Relaxed crystal structures

K2MnBr6 (I4/m), relaxed in r2SCAN+U+rVV10:
{"group": "I4/m", "cell": {"a": 7.031, "c": 10.606}, "sites": [["K", "4d", 0, 0.5, 0.25], ["Mn", "2a", 0, 0, 0], ["Br", "4e", 0, 0, 0.2345], ["Br", "8h", 0.2061, 0.2851, 0]]}

MnRuBr6 (R-3), relaxed in r2SCAN+U+rVV10:
{"group": "R-3", "cell": {"a": 6.364, "c": 17.387}, "sites": [["Ru", "3a", 0, 0, 0], ["Mn", "3b", 0, 0, 0.5], ["Br", "18f", 0.328, 0.3159, 0.081]]}

Mn3W2Br12 (P2/m), relaxed in r2SCAN+U+rVV10:
{"group": "P2/m", "cell": {"a": 6.477, "b": 11.785, "c": 6.252, "beta": 96.02}, "sites": [["W", "1a", 0, 0, 0], ["W", "1c", 0, 0, 0.5], ["Mn", "2i", 0, 0.3569, 0], ["Mn", "1h", 0.5, 0.5, 0.5], ["Br", "2m", 0.3201, 0, 0.2826], ["Br", "4o", 0.8241, 0.1509, 0.2306], ["Br", "4o", 0.3189, 0.3271, 0.267], ["Br", "2n", 0.8215, 0.5, 0.2428]]}

MnTaBr6 (Pnnm), relaxed in r2SCAN+U+rVV10:
{"group": "Pnnm", "cell": {"a": 6.24, "b": 6.597, "c": 11.387}, "sites": [["Mn", "2a", 0, 0, 0], ["Ta", "2d", 0, 0.5, 0.5], ["Br", "4g", 0.2627, 0.3185, 0], ["Br", "8h", 0.2651, 0.8397, 0.1601]]}

MnNbBr6 (Pnnm), relaxed in r2SCAN+U+rVV10:
{"group": "Pnnm", "cell": {"a": 6.298, "b": 6.579, "c": 11.359}, "sites": [["Mn", "2a", 0, 0, 0], ["Nb", "2d", 0, 0.5, 0.5], ["Br", "4g", 0.2613, 0.3191, 0], ["Br", "8h", 0.2633, 0.8396, 0.1603]]}

Mn3W2Br12 (P2/m), relaxed in r2SCAN+U+rVV10:
{"group": "P2/m", "cell": {"a": 6.597, "b": 11.754, "c": 6.293, "beta": 90.83}, "sites": [["W", "1a", 0, 0, 0], ["W", "1c", 0, 0, 0.5], ["Mn", "2i", 0, 0.3577, 0], ["Mn", "1e", 0.5, 0.5, 0], ["Br", "2m", 0.314, 0, 0.2552], ["Br", "4o", 0.8296, 0.151, 0.2476], ["Br", "4o", 0.3167, 0.3319, 0.2231], ["Br", "2n", 0.8237, 0.5, 0.2639]]}

Mn3W2Br12 (C2/m), relaxed in r2SCAN+U+rVV10:
{"group": "C2/m", "cell": {"a": 6.526, "b": 11.859, "c": 13.269, "beta": 103.77}, "sites": [["W", "2c", 0, 0, 0.5], ["W", "2d", 0, 0.5, 0.5], ["Mn", "2a", 0, 0, 0], ["Mn", "4g", 0, 0.333, 0], ["Br", "4i", 0.3934, 0, 0.1174], ["Br", "8j", 0.3916, 0.3326, 0.1181], ["Br", "4i", 0.174, 0, 0.3431], ["Br", "8j", 0.2947, 0.1428, 0.5922]]}

Mn3W2Br12 (C2/m), relaxed in r2SCAN+U+rVV10:
{"group": "C2/m", "cell": {"a": 6.701, "b": 11.786, "c": 13.151, "beta": 103.81}, "sites": [["W", "2c", 0, 0, 0.5], ["W", "2d", 0, 0.5, 0.5], ["Mn", "2a", 0, 0, 0], ["Mn", "4g", 0, 0.333, 0], ["Br", "4i", 0.39, 0, 0.117], ["Br", "8j", 0.3881, 0.3326, 0.1179], ["Br", "4i", 0.177, 0, 0.3441], ["Br", "8j", 0.2932, 0.1421, 0.5921]]}
